Relaxed surfaces of Nb2AlC (P63/mmc)

Miller indices refer to the conventional cell with roughly a = 3.1 Å, c = 13.9 Å. A slab's termination, or an adsorbate's site, needn't be the most stable one. Unless it was free, the lattice is the bulk crystal's, which may come from another functional.

A (0001) slab with O added as an adsorbate (Al8C8Nb16O), relaxed in r2SCAN with the first 16 atoms held:
33
Lattice="6.2071 0 0 -3.1036 5.3755 0 0 0 26.4937" pbc="T T F"
Al 0 1.792 6.169
Al 3.104 1.792 6.169
Al -1.552 4.48 6.169
Al 1.552 4.48 6.169
Nb 1.552 0.896 8.384
Nb 4.655 0.896 8.384
Nb 0 3.584 8.384
Nb 3.104 3.584 8.384
C 0 0 9.629
C 3.104 0 9.629
C -1.552 2.688 9.629
C 1.552 2.688 9.629
Nb 0 1.792 10.877
Nb 3.104 1.792 10.877
Nb -1.552 4.48 10.877
Nb 1.552 4.48 10.877
Al 1.552 0.89 13.115
Al 4.655 0.896 13.111
Al -0.005 3.587 13.115
Al 3.109 3.587 13.115
Nb 0.004 1.794 15.372
Nb 3.1 1.794 15.372
Nb -1.552 4.48 15.387
Nb 1.552 4.475 15.372
C -1.552 2.69 16.616
C 1.552 2.688 16.579
C -3.102 5.375 16.616
C -0.001 5.375 16.617
Nb 4.656 0.896 17.738
Nb 1.552 0.875 17.838
Nb -0.018 3.594 17.838
Nb 3.122 3.594 17.838
O -1.552 4.48 18.956

A (0001) slab with O added as an adsorbate (Al8C8Nb16O), relaxed in r2SCAN with the first 16 atoms held:
33
Lattice="6.2071 0 0 -3.1036 5.3755 0 0 0 26.4937" pbc="T T F"
Al 0 1.792 6.169
Al 3.104 1.792 6.169
Al -1.552 4.48 6.169
Al 1.552 4.48 6.169
Nb 1.552 0.896 8.384
Nb 4.655 0.896 8.384
Nb 0 3.584 8.384
Nb 3.104 3.584 8.384
C 0 0 9.629
C 3.104 0 9.629
C -1.552 2.688 9.629
C 1.552 2.688 9.629
Nb 0 1.792 10.877
Nb 3.104 1.792 10.877
Nb -1.552 4.48 10.877
Nb 1.552 4.48 10.877
Al 1.558 0.899 13.121
Al 4.649 0.899 13.121
Al 0 3.584 13.112
Al 3.104 3.577 13.121
Nb 0 1.809 15.357
Nb 3.104 1.792 15.393
Nb -1.537 4.471 15.357
Nb 1.537 4.471 15.357
C 0 0 16.509
C -1.551 2.688 16.647
C 1.551 2.688 16.647
C 0 5.374 16.647
Nb 0 3.584 17.8
Nb 1.495 0.863 17.86
Nb 4.712 0.863 17.86
Nb 3.104 3.649 17.86
O 0 0 19.048
